Relaxed structures: P-3m1 MgCl2(0001) on Imm2 SrSi6N8(110)

8 cells of MgCl2(0001) on 3 of SrSi6N8(110), with [5-1-40] along [1-13]; the film is strained by −0.3% and −2.9% in the plane and +2.4% along its normal. The learned potential PET-MAD placed the film on the substrate, for up to three pairs of terminations. DFT then relaxed up to 6 Å on each side of the interface, with the rest of the substrate held and the rest of the film rigid, and the same atoms of each slab alone.

The interface (64 Cl, 32 Mg, 96 N, 72 Si and 12 Sr atoms), relaxed in r2SCAN+rVV10:
276
Lattice="-7.21 -6.0773 0 7.21 -6.0773 0 0 0 60.48" pbc="T T F"
N -4.198 -8.138 6.669
N 0.608 -8.138 6.669
N -1.795 -2.061 6.669
Si 0.483 -9.747 6.932
Si -1.921 -3.67 6.932
Si 2.886 -3.67 6.932
Si -4.944 -7.189 7.791
Si -0.137 -7.189 7.791
Si 4.67 -7.189 7.791
N -1.733 -7.263 8.106
N 3.074 -7.263 8.106
N 0.67 -1.186 8.106
N 0.265 -10.418 8.437
N -2.138 -4.341 8.437
N 2.669 -4.341 8.437
Si -0.004 -12.036 8.917
Si -2.408 -5.958 8.917
Si 2.399 -5.958 8.917
N -4.128 -6.273 9.014
N 0.678 -6.273 9.014
N 5.485 -6.273 9.014
Sr -2.336 -9.174 9.818
Sr 2.47 -9.174 9.818
Sr 0.067 -3.097 9.818
N -6.548 -6.138 10.534
N -1.741 -6.138 10.534
N 3.066 -6.138 10.534
Si -4.858 -6.547 10.598
Si -0.052 -6.547 10.598
Si 4.755 -6.547 10.598
N -4.544 -8.139 11.033
N 0.263 -8.139 11.033
N -2.141 -2.062 11.033
N -4.153 -5.342 11.669
N 0.654 -5.342 11.669
N 5.46 -5.342 11.669
Si -0.089 -11.807 12.019
Si -2.493 -5.73 12.019
Si 2.314 -5.73 12.019
Si -0.054 -8.809 12.527
Si -2.457 -2.732 12.527
Si 2.349 -2.732 12.527
N 0.646 -10.397 12.694
N -1.757 -4.319 12.694
N 3.05 -4.319 12.694
N -1.757 -8.961 12.877
N 3.05 -8.961 12.877
N 0.646 -2.883 12.877
Si -4.861 -4.471 13.043
Si -0.054 -4.471 13.043
Si 4.753 -4.471 13.043
Si -2.495 -7.538 13.547
Si 2.312 -7.538 13.547
Si -0.091 -1.461 13.547
N -4.156 -7.938 13.886
N 0.65 -7.938 13.886
N -1.753 -1.86 13.886
N -4.539 -5.156 14.535
N 0.268 -5.156 14.535
N 5.074 -5.156 14.535
Si -4.861 -6.739 14.968
Si -0.054 -6.739 14.968
Si 4.753 -6.739 14.968
N -1.757 -7.109 15.06
N 3.05 -7.109 15.06
N 0.646 -1.032 15.06
Sr 0 -10.174 15.783
Sr -2.404 -4.097 15.783
Sr 2.403 -4.097 15.783
N -4.16 -7.162 16.507
N 0.646 -7.162 16.507
N 5.453 -7.162 16.507
Si -2.457 -7.531 16.599
Si 2.349 -7.531 16.599
Si -0.054 -1.454 16.599
N -2.136 -9.114 17.032
N 2.671 -9.114 17.032
N 0.268 -3.037 17.032
N -6.56 -6.333 17.681
N -1.753 -6.333 17.681
N 3.054 -6.333 17.681
Si -4.898 -6.732 18.02
Si -0.092 -6.732 18.02
Si 4.715 -6.732 18.02
Si -2.457 -9.8 18.524
Si 2.349 -9.8 18.524
Si -0.054 -3.722 18.524
N -4.16 -5.31 18.69
N 0.646 -5.31 18.69
N 5.453 -5.31 18.69
N 0.646 -9.951 18.873
N -1.757 -3.874 18.873
N 3.05 -3.874 18.873
Si -0.054 -11.539 19.039
Si -2.457 -5.461 19.039
Si 2.349 -5.461 19.039
Si -0.092 -8.528 19.543
Si -2.495 -2.451 19.543
Si 2.312 -2.451 19.543
N -1.753 -8.928 19.882
N 3.054 -8.928 19.882
N 0.65 -2.851 19.882
N -6.942 -6.146 20.531
N -2.136 -6.146 20.531
N 2.671 -6.146 20.531
Si -2.457 -7.729 20.964
Si 2.349 -7.729 20.964
Si -0.054 -1.652 20.964
N -4.16 -8.099 21.056
N 0.646 -8.099 21.056
N -1.757 -2.022 21.056
Sr -4.807 -5.087 21.779
Sr 0 -5.087 21.779
Sr 4.807 -5.087 21.779
N -1.757 -8.152 22.503
N 3.05 -8.152 22.503
N 0.646 -2.075 22.503
Si -0.054 -8.522 22.595
Si -2.457 -2.444 22.595
Si 2.349 -2.444 22.595
N 0.268 -10.105 23.028
N -2.136 -4.028 23.028
N 2.671 -4.028 23.028
N -4.156 -7.323 23.677
N 0.65 -7.323 23.677
N 5.457 -7.323 23.677
Si -2.495 -7.723 24.016
Si 2.312 -7.723 24.016
Si -0.092 -1.646 24.016
Si -0.054 -10.79 24.52
Si -2.457 -4.713 24.52
Si 2.349 -4.713 24.52
N -6.564 -6.3 24.686
N -1.757 -6.3 24.686
N 3.05 -6.3 24.686
N -4.16 -4.864 24.869
N 0.646 -4.864 24.869
N 5.453 -4.864 24.869
Si -4.861 -6.452 25.035
Si -0.054 -6.452 25.035
Si 4.753 -6.452 25.035
Si -2.489 -9.55 25.59
Si 2.313 -9.52 25.582
Si -0.063 -3.445 25.577
N 0.661 -9.946 25.906
N -1.746 -3.806 25.867
N 3.042 -3.808 25.881
N 0.25 -7.186 26.497
N 5.105 -7.107 26.508
N -4.609 -7.136 26.551
Si -2.47 -2.595 26.928
Si -0.028 -8.761 27.01
Si 2.334 -2.671 26.998
N -1.71 -9.299 27.123
N 3.094 -9.206 27.096
N 0.653 -3.102 27.128
Sr -2.594 -5.74 27.396
Sr -0.003 -0.133 27.75
Sr 1.761 -6.162 28.298
N -1.754 -2.723 28.505
N 0.739 -9.005 28.591
N 3.091 -2.898 28.606
Si -2.405 -8.849 28.65
Si -0.138 -3.305 28.737
Si 2.464 -9.355 28.778
N -1.591 -7.374 28.93
N -0.267 -4.916 29.127
N -4.307 -4.81 29.357
Si 4.624 -7.715 29.499
N 3.032 -7.983 29.622
N 5.321 -6.245 29.723
N 0.623 -2.147 29.704
Si -0.33 -8.337 29.835
Si 2.228 -2.021 29.868
N -1.538 -9.624 29.993
Si -1.022 -6.068 30.085
Si -3.451 -5.751 30.429
Si 5.514 -5.018 30.788
N -4.07 -7.214 30.871
N 0.095 -7.105 30.864
Cl -1.867 -1.91 33.544
Cl -0.025 -11.042 33.583
Cl -1.873 -8.015 33.575
Cl 1.754 -8.01 33.573
Cl -3.677 -4.959 33.566
Cl 3.531 -4.956 33.555
Cl -0.073 -4.948 33.556
Cl 1.717 -1.926 33.617
Mg -1.853 -5.976 34.941
Mg 1.723 -5.975 34.937
Mg -3.67 -8.995 34.967
Mg -0.054 -8.985 34.956
Mg 3.531 -8.989 34.958
Mg -5.463 -5.985 35.008
Mg 5.344 -5.968 34.963
Mg -0.065 -2.936 34.97
Cl -1.861 -10.015 36.346
Cl 3.543 -6.959 36.347
Cl -1.879 -3.933 36.338
Cl 1.742 -10.012 36.365
Cl -3.652 -6.965 36.369
Cl -0.062 -6.965 36.355
Cl 1.745 -3.951 36.357
Cl -0.082 -0.899 36.37
Cl -0.047 -10.983 39.467
Cl -1.849 -7.945 39.467
Cl 1.756 -7.945 39.467
Cl -3.652 -4.906 39.467
Cl -0.047 -4.906 39.467
Cl 3.558 -4.906 39.467
Cl -1.849 -1.868 39.467
Cl 1.756 -1.868 39.467
Mg -3.652 -8.951 40.861
Mg -0.047 -8.951 40.861
Mg 3.558 -8.951 40.861
Mg -5.454 -5.912 40.861
Mg -1.849 -5.912 40.861
Mg 1.756 -5.912 40.861
Mg 5.361 -5.912 40.861
Mg -0.047 -2.873 40.861
Cl -1.849 -9.956 42.254
Cl 1.756 -9.956 42.254
Cl -3.652 -6.918 42.254
Cl -0.047 -6.917 42.254
Cl 3.558 -6.918 42.254
Cl -1.849 -3.879 42.254
Cl 1.756 -3.879 42.254
Cl -0.047 -0.84 42.254
Cl -0.047 -10.983 45.454
Cl -1.849 -7.945 45.454
Cl 1.756 -7.945 45.454
Cl -3.652 -4.906 45.454
Cl -0.047 -4.906 45.454
Cl 3.558 -4.906 45.454
Cl -1.849 -1.868 45.454
Cl 1.756 -1.868 45.454
Mg -3.652 -8.951 46.848
Mg -0.047 -8.951 46.848
Mg 3.558 -8.951 46.848
Mg -5.454 -5.912 46.848
Mg -1.849 -5.912 46.848
Mg 1.756 -5.912 46.848
Mg 5.361 -5.912 46.848
Mg -0.047 -2.873 46.848
Cl -1.849 -9.956 48.241
Cl 1.756 -9.956 48.241
Cl -3.652 -6.918 48.241
Cl -0.047 -6.917 48.241
Cl 3.558 -6.918 48.241
Cl -1.849 -3.879 48.241
Cl 1.756 -3.879 48.241
Cl -0.047 -0.84 48.241
Cl -0.043 -10.934 51.334
Cl -1.846 -7.895 51.334
Cl 1.759 -7.895 51.334
Cl -3.648 -4.857 51.334
Cl -0.043 -4.857 51.334
Cl 3.562 -4.857 51.334
Cl -1.846 -1.818 51.334
Cl 1.759 -1.818 51.334
Mg -3.651 -8.9 52.718
Mg -0.046 -8.9 52.718
Mg 3.559 -8.9 52.718
Mg -5.453 -5.862 52.718
Mg -1.848 -5.862 52.718
Mg 1.757 -5.862 52.718
Mg 5.362 -5.862 52.718
Mg -0.046 -2.823 52.718
Cl -1.845 -9.907 54.116
Cl 1.76 -9.907 54.116
Cl -3.648 -6.868 54.116
Cl -0.043 -6.868 54.116
Cl 3.562 -6.868 54.116
Cl -1.845 -3.829 54.116
Cl 1.76 -3.829 54.116
Cl -0.043 -0.791 54.116

The strained slab of P-3m1 MgCl2(0001) alone (64 Cl and 32 Mg atoms), relaxed in r2SCAN+rVV10:
96
Lattice="-7.21 -6.0773 0 7.21 -6.0773 0 0 0 33.6" pbc="T T F"
Cl -0.256 -11.11 6.536
Cl -2.058 -8.071 6.536
Cl 1.547 -8.071 6.536
Cl -3.861 -5.033 6.536
Cl -0.256 -5.033 6.536
Cl 3.349 -5.033 6.536
Cl -2.058 -1.994 6.536
Cl 1.547 -1.994 6.536
Mg -0.258 -9.075 7.933
Mg 3.347 -9.075 7.933
Mg -5.665 -6.036 7.933
Mg -2.06 -6.036 7.933
Mg 1.545 -6.036 7.933
Mg 5.15 -6.036 7.933
Mg -0.258 -2.998 7.933
Mg 3.347 -2.998 7.933
Cl -2.059 -10.081 9.32
Cl 1.546 -10.081 9.32
Cl -3.861 -7.042 9.32
Cl -0.256 -7.042 9.32
Cl 3.349 -7.042 9.32
Cl -2.059 -4.004 9.32
Cl 1.546 -4.004 9.32
Cl -0.256 -0.965 9.32
Cl -0.253 -11.05 12.415
Cl -2.056 -8.012 12.415
Cl 1.55 -8.012 12.415
Cl -3.858 -4.973 12.415
Cl -0.253 -4.973 12.415
Cl 3.352 -4.973 12.415
Cl -2.055 -1.935 12.415
Cl 1.55 -1.934 12.415
Mg -0.253 -9.018 13.809
Mg 3.352 -9.018 13.809
Mg -5.66 -5.979 13.809
Mg -2.055 -5.979 13.809
Mg 1.549 -5.979 13.809
Mg 5.155 -5.979 13.809
Mg -0.253 -2.94 13.809
Mg 3.352 -2.94 13.809
Cl -2.055 -10.023 15.202
Cl 1.55 -10.023 15.202
Cl -3.858 -6.984 15.202
Cl -0.253 -6.984 15.202
Cl 3.352 -6.984 15.202
Cl -2.055 -3.946 15.202
Cl 1.55 -3.946 15.202
Cl -0.253 -0.907 15.202
Cl -0.253 -11.05 18.402
Cl -2.056 -8.012 18.402
Cl 1.55 -8.012 18.402
Cl -3.858 -4.973 18.402
Cl -0.253 -4.973 18.402
Cl 3.352 -4.973 18.402
Cl -2.055 -1.935 18.402
Cl 1.55 -1.934 18.402
Mg -0.253 -9.018 19.796
Mg 3.352 -9.018 19.796
Mg -5.66 -5.979 19.796
Mg -2.055 -5.979 19.796
Mg 1.549 -5.979 19.796
Mg 5.155 -5.979 19.796
Mg -0.253 -2.94 19.796
Mg 3.352 -2.94 19.796
Cl -2.055 -10.023 21.189
Cl 1.55 -10.023 21.189
Cl -3.858 -6.984 21.189
Cl -0.253 -6.984 21.189
Cl 3.352 -6.984 21.189
Cl -2.055 -3.946 21.189
Cl 1.55 -3.946 21.189
Cl -0.253 -0.907 21.189
Cl -0.25 -11.001 24.282
Cl -2.052 -7.962 24.282
Cl 1.553 -7.962 24.282
Cl -3.855 -4.923 24.282
Cl -0.25 -4.923 24.282
Cl 3.355 -4.923 24.282
Cl -2.052 -1.885 24.282
Cl 1.553 -1.885 24.282
Mg -0.252 -8.967 25.666
Mg 3.353 -8.967 25.666
Mg -5.659 -5.929 25.666
Mg -2.054 -5.929 25.666
Mg 1.551 -5.929 25.666
Mg 5.156 -5.929 25.666
Mg -0.252 -2.89 25.666
Mg 3.353 -2.89 25.666
Cl -2.051 -9.973 27.064
Cl 1.553 -9.973 27.064
Cl -3.854 -6.935 27.064
Cl -0.249 -6.935 27.064
Cl 3.356 -6.935 27.064
Cl -2.051 -3.896 27.064
Cl 1.554 -3.896 27.064
Cl -0.249 -0.858 27.064
